Relaxed structures from a DFT study of one Cu atom on free-standing monolayer 1H-WSe2 with one Se vacancy in the upper face

They can include metastable forms and reference structures, such as a clean host or a free molecule. Learned potentials proposed many of the starting structures, and made any amorphous part.

A slab (CuSe53W27, net moment 1 μB), relaxed in r2SCAN+rVV10:
81
Lattice="14.8463 8.5715 0 -14.8463 8.5715 0 0 0 17" pbc="T T F"
Se -0.041 0.027 6.776
Se -1.69 2.905 6.806
Se 1.63 2.852 6.848
Se -11.555 8.591 6.823
Se 11.486 8.585 6.804
Se -1.651 14.311 6.85
Se 1.627 14.29 6.827
Se -4.981 2.878 6.868
Se 4.924 2.872 6.889
Se -9.909 5.723 6.869
Se -6.617 5.736 6.879
Se -3.326 5.742 6.877
Se -0.022 5.73 6.881
Se 3.273 5.717 6.891
Se 6.569 5.725 6.891
Se 9.874 5.728 6.88
Se -8.265 8.593 6.883
Se -4.967 8.598 6.896
Se -1.671 8.594 6.892
Se 1.625 8.585 6.893
Se 4.918 8.578 6.896
Se 8.211 8.584 6.877
Se -6.62 11.447 6.892
Se -0.023 11.448 6.89
Se 3.272 11.438 6.884
Se 6.572 11.438 6.879
Se -3.312 11.454 6.892
W 13.143 9.552 8.422
W -6.625 3.827 8.54
W -3.316 3.822 8.523
W -0.037 3.79 8.511
W 3.26 3.802 8.546
W -11.584 6.692 8.507
W -8.269 6.685 8.542
W -1.674 6.68 8.548
W 8.226 6.685 8.547
W 11.546 6.712 8.511
W -13.235 9.46 8.464
W -9.935 9.528 8.541
W 9.879 9.535 8.523
W -1.66 12.423 8.547
W 1.628 12.417 8.542
W 4.924 12.394 8.542
W 0.034 15.313 8.468
W 6.574 3.822 8.557
W -4.97 6.684 8.552
W 1.625 6.674 8.554
W 4.919 6.671 8.561
W -6.623 9.544 8.558
W -0.021 9.543 8.559
W 3.271 9.54 8.559
W 6.574 9.538 8.552
W -3.315 9.551 8.561
W -4.965 12.402 8.554
Cu -0.084 0.059 10.201
Se -1.657 2.813 10.17
Se 1.577 2.778 10.169
Se -4.965 2.868 10.191
Se 4.913 2.859 10.212
Se -9.936 5.74 10.19
Se -6.624 5.729 10.211
Se -3.318 5.713 10.208
Se -0.027 5.692 10.197
Se 3.263 5.704 10.221
Se 6.58 5.728 10.221
Se 9.904 5.752 10.196
Se -11.624 8.562 10.188
Se -8.284 8.585 10.213
Se -4.969 8.59 10.221
Se -1.669 8.584 10.222
Se 1.624 8.581 10.224
Se 4.924 8.583 10.221
Se 8.24 8.591 10.208
Se 11.58 8.601 10.171
Se -6.617 11.45 10.223
Se 6.575 11.448 10.211
Se -3.307 11.469 10.221
Se -0.018 11.464 10.214
Se 3.271 11.458 10.214
Se -1.617 14.393 10.17
Se 1.62 14.365 10.188

A slab (CuSe53W27, net moment 1 μB), relaxed in r2SCAN+rVV10:
81
Lattice="14.8463 8.5715 0 -14.8463 8.5715 0 0 0 17" pbc="T T F"
Se 0 0.003 6.776
Se -1.661 2.89 6.826
Se 1.659 2.892 6.824
Se -11.565 8.61 6.849
Se 11.564 8.61 6.849
Se -1.671 14.278 6.804
Se 1.668 14.279 6.805
Se -4.947 2.879 6.89
Se 4.946 2.88 6.889
Se -9.897 5.739 6.88
Se -6.602 5.738 6.893
Se -3.308 5.739 6.884
Se 3.306 5.74 6.884
Se 6.6 5.738 6.893
Se 9.895 5.739 6.88
Se -0.001 5.752 6.869
Se -8.262 8.599 6.891
Se -4.962 8.593 6.896
Se -1.658 8.596 6.879
Se 1.656 8.596 6.879
Se 4.96 8.594 6.896
Se 8.26 8.599 6.892
Se -6.607 11.45 6.892
Se -3.31 11.442 6.876
Se -0.001 11.442 6.867
Se 3.307 11.443 6.877
Se 6.605 11.45 6.892
W -0.003 15.23 8.422
W -1.571 0.999 8.467
W 1.571 1.002 8.465
W -3.282 3.825 8.542
W -0.001 3.817 8.507
W 3.281 3.826 8.541
W -11.585 6.696 8.511
W -1.654 6.691 8.543
W 1.652 6.691 8.542
W 11.583 6.696 8.511
W -9.927 9.546 8.547
W -0.001 9.544 8.54
W 9.926 9.545 8.547
W -4.948 12.404 8.547
W -1.652 12.412 8.522
W 1.649 12.412 8.523
W 4.945 12.404 8.547
W -6.595 3.834 8.558
W 6.593 3.834 8.558
W -8.258 6.693 8.554
W -4.953 6.686 8.559
W 4.951 6.687 8.558
W 8.255 6.693 8.554
W -6.613 9.548 8.561
W -3.303 9.548 8.552
W 3.3 9.549 8.552
W 6.611 9.548 8.561
Se -1.6 2.845 10.188
Se 1.599 2.846 10.188
Se -4.931 2.876 10.214
Se 4.929 2.877 10.213
Se -6.607 5.739 10.224
Se -3.291 5.728 10.214
Se -0.001 5.721 10.191
Se 3.289 5.728 10.213
Se 6.604 5.739 10.223
Se -9.934 5.753 10.197
Se 9.931 5.752 10.196
Se -11.656 8.6 10.169
Se -8.279 8.597 10.221
Se -4.954 8.596 10.221
Se -1.648 8.594 10.211
Se 1.646 8.594 10.211
Se 4.952 8.597 10.221
Se 8.277 8.596 10.221
Se 11.654 8.598 10.169
Se -6.598 11.458 10.221
Se -3.289 11.464 10.208
Se -0.001 11.461 10.191
Se 3.286 11.465 10.208
Se 6.596 11.458 10.221
Se -1.609 14.352 10.171
Se 1.605 14.353 10.17
Cu 0.002 17.094 10.201

A slab (CuSe53W27, net moment 1 μB), relaxed in r2SCAN+rVV10:
81
Lattice="14.8463 8.5715 0 -14.8463 8.5715 0 0 0 17" pbc="T T F"
Cu -0.001 15.157 6.171
Se -0.002 0.092 7.195
Se -1.757 14.208 7.338
Se 1.755 14.207 7.337
Se -1.675 2.866 7.416
Se 1.673 2.865 7.416
Se -11.558 8.612 7.418
Se 11.555 8.612 7.417
Se -0.001 11.394 7.433
Se -4.958 2.866 7.482
Se 4.955 2.865 7.482
Se -9.866 5.719 7.46
Se -6.593 5.716 7.499
Se -3.308 5.713 7.489
Se -0.001 5.728 7.46
Se 3.306 5.712 7.489
Se 6.591 5.715 7.499
Se 9.864 5.719 7.46
Se -8.248 8.577 7.486
Se -4.96 8.563 7.502
Se -1.66 8.561 7.483
Se 1.659 8.561 7.483
Se 4.958 8.563 7.502
Se 8.246 8.577 7.486
Se -6.607 11.426 7.494
Se -3.322 11.398 7.468
Se 3.32 11.398 7.467
Se 6.605 11.426 7.494
W 0 15.293 8.916
W -1.513 0.934 9.007
W 1.51 0.932 9.008
W -3.289 3.792 9.137
W -0.001 3.787 9.083
W 3.287 3.791 9.137
W -11.57 6.698 9.063
W -1.648 6.655 9.146
W 1.647 6.655 9.146
W 11.567 6.699 9.063
W -9.922 9.528 9.127
W -0.001 9.522 9.133
W 9.92 9.529 9.127
W -4.943 12.39 9.137
W -1.635 12.373 9.088
W 1.633 12.373 9.088
W 4.941 12.39 9.136
W -6.596 3.811 9.161
W 6.594 3.81 9.161
W -8.253 6.673 9.151
W -4.947 6.66 9.168
W 4.945 6.66 9.168
W 8.25 6.673 9.152
W -6.609 9.524 9.165
W -3.302 9.521 9.155
W 3.3 9.521 9.154
W 6.607 9.524 9.164
Se -11.694 8.584 10.72
Se 11.692 8.585 10.719
Se -1.567 14.381 10.671
Se 1.565 14.381 10.672
Se -1.582 2.761 10.751
Se 1.579 2.76 10.751
Se -9.953 5.747 10.778
Se -6.608 5.716 10.828
Se -3.283 5.687 10.818
Se -0.001 5.669 10.79
Se 3.281 5.686 10.818
Se 6.606 5.716 10.828
Se 9.951 5.747 10.778
Se -8.287 8.577 10.818
Se -4.95 8.574 10.829
Se -1.642 8.567 10.81
Se 1.641 8.566 10.81
Se 4.949 8.573 10.829
Se 8.285 8.577 10.817
Se -9.92 11.414 10.812
Se -6.588 11.441 10.819
Se 6.586 11.441 10.819
Se 9.918 11.414 10.812
Se -3.273 11.458 10.792
Se -0.001 11.453 10.776
Se 3.271 11.458 10.792

A slab (CuSe53W27, net moment 1 μB), relaxed in r2SCAN+rVV10:
81
Lattice="14.8463 8.5715 0 -14.8463 8.5715 0 0 0 17" pbc="T T F"
Cu 13.099 7.563 6.087
Se 0.013 0.009 7.299
Se 1.666 2.834 7.528
Se -4.971 2.88 7.549
Se -1.668 2.89 7.466
Se -9.884 5.712 7.546
Se 0.004 5.728 7.546
Se 9.887 5.708 7.54
Se -11.558 8.597 7.527
Se 11.52 8.611 7.485
Se 0.009 11.398 7.55
Se -1.627 14.245 7.488
Se 1.668 14.254 7.467
Se 4.95 2.858 7.574
Se -6.603 5.724 7.576
Se -3.309 5.722 7.566
Se 3.301 5.705 7.576
Se 6.591 5.711 7.584
Se -8.255 8.579 7.576
Se -4.958 8.57 7.586
Se -1.655 8.567 7.575
Se 1.655 8.563 7.576
Se 4.942 8.564 7.586
Se 8.224 8.573 7.56
Se -6.605 11.425 7.584
Se -3.31 11.409 7.56
Se 3.3 11.417 7.566
Se 6.592 11.427 7.574
W -1.536 0.977 9.056
W -13.333 9.442 9.128
W 0.081 15.328 9.058
W -6.603 3.815 9.234
W -3.29 3.79 9.202
W -0.012 3.784 9.167
W 3.288 3.787 9.228
W 6.593 3.807 9.249
W -8.26 6.672 9.235
W -4.951 6.663 9.245
W -1.648 6.655 9.228
W 1.647 6.654 9.236
W 8.261 6.672 9.227
W 11.571 6.682 9.154
W -9.923 9.525 9.227
W -3.302 9.525 9.243
W 0.003 9.518 9.235
W 3.294 9.524 9.246
W 6.597 9.521 9.243
W 9.888 9.546 9.198
W -4.938 12.39 9.227
W -1.636 12.362 9.199
W 1.637 12.399 9.203
W 4.939 12.389 9.228
W 3.272 15.241 9.167
W 4.942 6.659 9.251
W -6.608 9.522 9.251
Se 1.576 2.744 10.831
Se -1.594 2.763 10.828
Se -11.68 8.564 10.832
Se 11.677 8.604 10.771
Se -1.556 14.384 10.77
Se 1.597 14.382 10.83
Se -4.935 2.849 10.883
Se 4.926 2.844 10.906
Se -6.61 5.715 10.905
Se -3.288 5.681 10.891
Se -0.003 5.665 10.875
Se 3.282 5.684 10.907
Se 6.612 5.719 10.906
Se 9.955 5.748 10.865
Se -8.283 8.572 10.907
Se -4.95 8.57 10.913
Se -1.647 8.56 10.901
Se 1.644 8.561 10.906
Se 4.946 8.571 10.913
Se 8.279 8.579 10.893
Se -6.588 11.439 10.906
Se 0 11.445 10.883
Se 6.59 11.437 10.9
Se -3.277 11.453 10.894
Se 3.276 11.456 10.891
Se 4.905 14.308 10.875

A slab (CuSe53W27, net moment 1 μB), relaxed in r2SCAN+rVV10:
81
Lattice="14.8463 8.5715 0 -14.8463 8.5715 0 0 0 17" pbc="T T F"
Se 1.651 2.838 6.846
Se -1.668 2.893 6.801
Se -11.565 8.584 6.848
Se 11.541 8.58 6.828
Se 14.828 8.56 6.776
Se -1.649 14.274 6.825
Se 1.673 14.251 6.8
Se -4.954 2.861 6.874
Se 4.942 2.854 6.894
Se -9.889 5.711 6.871
Se -6.6 5.721 6.882
Se -3.308 5.73 6.875
Se 0.001 5.725 6.871
Se 3.301 5.702 6.889
Se 6.599 5.71 6.895
Se 9.902 5.717 6.883
Se -8.259 8.58 6.889
Se -4.956 8.582 6.894
Se -1.654 8.579 6.881
Se 1.655 8.568 6.881
Se 4.955 8.561 6.894
Se 8.252 8.571 6.884
Se -6.603 11.432 6.895
Se -3.299 11.432 6.883
Se 0 11.422 6.873
Se 3.308 11.413 6.874
Se 6.603 11.422 6.882
W -1.621 1.006 8.437
W 0.056 15.23 8.434
W 1.571 0.912 8.48
W -6.598 3.813 8.545
W -3.288 3.813 8.526
W -0.015 3.788 8.506
W 3.278 3.79 8.549
W -8.252 6.67 8.547
W -1.654 6.67 8.54
W 1.65 6.662 8.546
W 11.584 6.687 8.512
W -9.926 9.516 8.549
W 0.003 9.522 8.544
W 9.917 9.525 8.532
W -1.64 12.397 8.531
W 1.657 12.388 8.525
W 4.949 12.377 8.54
W 3.272 15.236 8.506
W 6.594 3.807 8.562
W -4.952 6.67 8.551
W 4.947 6.656 8.56
W 8.256 6.67 8.552
W -6.61 9.528 8.56
W -3.298 9.533 8.554
W 3.301 9.52 8.551
W 6.608 9.522 8.554
W -4.943 12.386 8.552
Se -1.623 2.829 10.181
Se 1.587 2.792 10.18
Se 4.929 2.846 10.218
Se -4.935 2.858 10.198
Se -6.603 5.716 10.215
Se -3.295 5.707 10.206
Se -0.005 5.691 10.19
Se 3.285 5.696 10.218
Se 6.605 5.715 10.224
Se 9.935 5.736 10.198
Se -11.639 8.552 10.178
Se -8.273 8.57 10.218
Se -4.95 8.576 10.219
Se -1.646 8.571 10.212
Se 1.648 8.567 10.214
Se 4.952 8.569 10.219
Se 8.275 8.577 10.214
Se 11.641 8.593 10.164
Se -6.595 11.435 10.224
Se -3.282 11.449 10.213
Se 0.007 11.44 10.196
Se 3.294 11.436 10.206
Se 6.6 11.433 10.213
Se 1.636 14.322 10.18
Se 4.925 14.294 10.191
Se -1.586 14.353 10.165
Cu -0.082 17.092 10.197

A slab (CuSe53W27, net moment 1 μB), relaxed in r2SCAN+rVV10:
81
Lattice="14.8463 8.5715 0 -14.8463 8.5715 0 0 0 17" pbc="T T F"
Se -0.024 0.013 5.997
Se -11.565 8.593 6.149
Se 1.62 14.29 6.15
Se 1.661 2.829 6.16
Se -4.956 2.86 6.222
Se -1.664 2.853 6.159
Se 4.952 2.86 6.201
Se -9.897 5.713 6.183
Se -6.603 5.72 6.21
Se -3.301 5.706 6.216
Se 0.006 5.713 6.195
Se 3.302 5.708 6.208
Se 6.602 5.716 6.217
Se -8.256 8.579 6.204
Se -4.949 8.568 6.224
Se -1.65 8.566 6.217
Se 1.652 8.572 6.213
Se 4.95 8.573 6.224
Se 8.253 8.576 6.216
Se 11.543 8.584 6.16
Se -6.598 11.425 6.213
Se -3.292 11.428 6.208
Se -0.002 11.424 6.202
Se 3.288 11.431 6.204
Se 6.591 11.429 6.21
Se -4.945 14.28 6.195
Se -1.621 14.29 6.161
W -1.572 0.907 7.755
W 0.016 3.772 7.815
W -11.576 6.683 7.812
W -13.303 9.43 7.761
W -3.259 15.242 7.816
W 0.025 15.377 7.762
W -6.62 3.821 7.873
W -3.29 3.793 7.871
W 3.293 3.786 7.858
W -8.264 6.675 7.865
W -4.948 6.658 7.885
W -1.645 6.652 7.875
W 1.652 6.659 7.871
W 4.946 6.66 7.883
W 8.262 6.67 7.876
W -9.927 9.525 7.856
W -6.608 9.522 7.881
W -3.295 9.528 7.883
W 0.002 9.526 7.877
W 3.295 9.533 7.881
W 6.605 9.527 7.885
W 9.915 9.523 7.872
W -8.249 12.377 7.877
W -4.941 12.382 7.871
W -1.633 12.397 7.858
W 1.633 12.406 7.856
W 4.933 12.39 7.865
Se -1.586 2.748 9.498
Se 1.607 2.74 9.473
Se -4.953 2.859 9.55
Se -9.942 5.739 9.51
Se -6.62 5.726 9.54
Se -3.286 5.693 9.545
Se 0.01 5.666 9.514
Se 3.289 5.686 9.537
Se 6.607 5.712 9.541
Se -11.664 8.563 9.479
Se -8.284 8.575 9.533
Se -4.951 8.572 9.545
Se -1.644 8.563 9.542
Se 1.648 8.566 9.542
Se 4.946 8.572 9.545
Se 8.272 8.57 9.545
Se 11.673 8.571 9.499
Se -9.914 11.416 9.533
Se -6.595 11.432 9.542
Se 0.001 11.448 9.533
Se 6.577 11.441 9.54
Se -3.281 11.451 9.537
Se 3.277 11.458 9.533
Se -4.903 14.3 9.515
Se -1.571 14.38 9.474
Se 1.598 14.391 9.479
Cu -3.297 1.902 11.003

A slab (CuSe53W27, net moment 1 μB), relaxed in r2SCAN+rVV10:
81
Lattice="14.8463 8.5715 0 -14.8463 8.5715 0 0 0 17" pbc="T T F"
Se -0.012 0.007 6.637
Se 1.657 2.882 6.733
Se 4.959 2.863 6.747
Se -11.571 8.595 6.722
Se -0.001 11.416 6.748
Se -1.667 14.266 6.734
Se 1.616 14.294 6.723
Se -9.91 5.72 6.764
Se -6.593 5.702 6.825
Se -3.3 5.69 6.837
Se -0.014 5.71 6.799
Se 3.31 5.733 6.764
Se 6.612 5.732 6.793
Se 9.893 5.727 6.798
Se -4.956 8.545 6.803
Se -1.658 8.55 6.794
Se -8.259 8.569 6.763
Se 1.656 8.576 6.766
Se 4.967 8.59 6.803
Se 8.268 8.584 6.837
Se -6.6 11.419 6.766
Se -3.311 11.409 6.764
Se 3.295 11.439 6.763
Se 6.61 11.429 6.825
Se -4.918 2.839 6.993
Se -1.671 2.778 7.015
Se 11.603 8.628 7.014
W 1.558 0.968 8.341
W -0.062 15.311 8.343
W 3.317 3.811 8.413
W -11.592 6.692 8.391
W -8.276 6.684 8.446
W 1.659 6.679 8.438
W -9.922 9.532 8.408
W -6.621 9.52 8.442
W 0.005 9.526 8.431
W 3.291 9.544 8.442
W -8.248 12.375 8.43
W -4.956 12.365 8.438
W -1.642 12.363 8.414
W 1.629 12.397 8.409
W 4.919 12.395 8.446
W -6.649 3.838 8.52
W 0.076 3.825 8.472
W -4.943 6.665 8.501
W -1.655 6.665 8.49
W 4.945 6.67 8.45
W 8.246 6.671 8.489
W -3.305 9.524 8.451
W 6.601 9.519 8.501
W -3.276 15.164 8.472
W -3.288 3.92 8.621
W 13.512 9.338 8.614
W 9.807 9.457 8.621
Cu -3.213 1.854 9.989
Se -11.664 8.592 10.039
Se 1.572 14.376 10.039
Se 1.706 2.8 10.088
Se 0.044 5.742 10.128
Se 3.298 5.702 10.101
Se 6.579 5.689 10.117
Se -9.963 5.751 10.086
Se -8.298 8.589 10.102
Se -4.968 8.601 10.125
Se -1.638 8.599 10.117
Se 1.65 8.584 10.104
Se 4.913 8.572 10.125
Se -9.899 11.42 10.086
Se -6.61 11.42 10.103
Se -3.29 11.434 10.101
Se 0.006 11.433 10.087
Se 3.258 11.462 10.102
Se -4.952 14.232 10.127
Se -1.574 14.265 10.089
Se -6.652 5.771 10.151
Se -3.286 5.808 10.237
Se 8.172 8.512 10.236
Se 6.522 11.446 10.151
Se -5.14 2.967 10.338
Se -1.282 2.861 10.363
Se 11.725 8.25 10.363

A slab (CuSe53W27, net moment 1 μB), relaxed in r2SCAN+rVV10:
81
Lattice="14.8463 8.5715 0 -14.8463 8.5715 0 0 0 17" pbc="T T F"
Cu 11.504 10.499 6.06
Se 14.838 8.575 7.36
Se 1.674 2.822 7.547
Se -1.651 2.88 7.464
Se -11.561 8.591 7.548
Se 11.527 8.56 7.465
Se -1.608 14.28 7.546
Se 1.626 14.285 7.546
Se -4.984 2.876 7.555
Se 4.953 2.858 7.601
Se -9.9 5.714 7.582
Se -6.612 5.732 7.596
Se -3.303 5.734 7.576
Se 0.017 5.717 7.586
Se 3.303 5.706 7.603
Se 6.596 5.708 7.607
Se -8.258 8.582 7.604
Se -4.952 8.579 7.614
Se -1.647 8.575 7.607
Se 1.652 8.574 7.611
Se 4.94 8.569 7.615
Se 8.229 8.563 7.576
Se -6.6 11.424 7.611
Se -3.292 11.428 7.603
Se 0 11.423 7.6
Se 3.285 11.43 7.603
Se 6.575 11.43 7.597
Se -4.943 14.269 7.586
W -1.596 0.924 9.066
W -13.309 9.424 9.149
W 0.031 15.381 9.147
W -3.287 3.797 9.204
W 0.015 3.759 9.202
W -11.576 6.682 9.212
W 9.914 9.519 9.204
W -3.247 15.248 9.202
W -6.622 3.822 9.256
W 3.29 3.785 9.253
W -8.264 6.675 9.262
W -4.949 6.659 9.263
W -1.647 6.651 9.251
W 1.653 6.659 9.266
W 4.947 6.658 9.276
W 8.262 6.671 9.252
W -9.928 9.525 9.256
W -6.609 9.523 9.278
W -3.294 9.528 9.276
W 0.002 9.525 9.274
W 3.294 9.532 9.278
W 6.604 9.526 9.263
W -8.249 12.377 9.275
W -4.941 12.381 9.266
W -1.634 12.399 9.252
W 1.633 12.405 9.255
W 4.933 12.389 9.262
Se -1.61 2.748 10.824
Se 11.663 8.591 10.822
Se 1.591 2.734 10.863
Se -4.929 2.845 10.876
Se 4.929 2.847 10.931
Se -9.938 5.737 10.909
Se -6.61 5.715 10.928
Se -3.287 5.672 10.905
Se 0.002 5.652 10.898
Se 3.287 5.684 10.933
Se 6.616 5.719 10.932
Se -11.67 8.565 10.876
Se -8.283 8.573 10.933
Se -4.949 8.564 10.935
Se -1.646 8.553 10.932
Se 1.647 8.563 10.94
Se 4.954 8.573 10.936
Se 8.291 8.581 10.905
Se -6.593 11.433 10.94
Se -0.002 11.449 10.931
Se 6.591 11.437 10.928
Se -3.28 11.452 10.933
Se 3.279 11.457 10.933
Se -4.894 14.314 10.898
Se -1.572 14.396 10.862
Se 1.594 14.393 10.876

A slab (CuSe53W27, net moment 1 μB), relaxed in r2SCAN+rVV10:
81
Lattice="14.8463 8.5715 0 -14.8463 8.5715 0 0 0 17" pbc="T T F"
Cu -0.008 2 6.081
Se 0.028 17.114 7.301
Se -1.691 2.813 7.526
Se 1.695 2.9 7.458
Se -0.011 5.73 7.542
Se -11.525 8.568 7.476
Se 11.546 8.576 7.506
Se -9.871 11.436 7.546
Se -4.968 14.272 7.547
Se -1.653 14.251 7.499
Se 1.61 14.277 7.535
Se -6.607 5.711 7.588
Se -3.316 5.718 7.569
Se 3.313 5.742 7.563
Se 6.598 5.724 7.576
Se -8.247 8.567 7.568
Se -4.956 8.566 7.59
Se -1.658 8.571 7.584
Se 1.649 8.579 7.583
Se 4.95 8.585 7.592
Se 8.25 8.579 7.58
Se -6.597 11.42 7.576
Se -3.303 11.415 7.574
Se -0.004 11.416 7.571
Se 3.29 11.43 7.58
Se 6.589 11.429 7.591
Se 9.874 11.429 7.572
Se 4.942 14.276 7.558
W 1.588 0.942 9.043
W 13.305 9.366 9.109
W -0.093 15.352 9.109
W -3.317 3.802 9.219
W 0.013 3.785 9.157
W 3.314 3.809 9.199
W 6.599 3.811 9.233
W -1.656 6.649 9.233
W -11.585 6.689 9.175
W -8.27 6.668 9.237
W 1.643 6.655 9.227
W 4.949 6.672 9.246
W 8.257 6.668 9.235
W -9.925 9.53 9.2
W -6.611 9.52 9.247
W -0.007 9.522 9.247
W 9.931 9.521 9.224
W -4.947 12.381 9.233
W -1.649 12.391 9.222
W 1.627 12.392 9.227
W 4.931 12.389 9.246
W -3.285 15.234 9.171
W -4.952 6.659 9.252
W -3.305 9.522 9.252
W 3.294 9.533 9.255
W 6.604 9.527 9.257
W 8.241 12.376 9.252
Se -1.59 2.721 10.786
Se 1.612 2.767 10.799
Se 11.673 8.543 10.845
Se -11.686 8.598 10.803
Se -1.618 14.371 10.849
Se 1.547 14.4 10.815
Se 4.929 2.849 10.881
Se -6.618 5.716 10.912
Se -3.291 5.682 10.908
Se -0.003 5.653 10.867
Se 3.288 5.688 10.892
Se 6.605 5.715 10.904
Se -8.296 8.578 10.894
Se -4.96 8.568 10.916
Se -1.653 8.555 10.909
Se 1.642 8.557 10.907
Se 4.948 8.574 10.919
Se 8.285 8.572 10.903
Se -6.6 11.433 10.904
Se -3.292 11.447 10.903
Se -0.009 11.446 10.902
Se 6.586 11.437 10.918
Se 9.917 11.415 10.903
Se 3.272 11.457 10.913
Se -4.917 14.3 10.879
Se 4.888 14.317 10.883
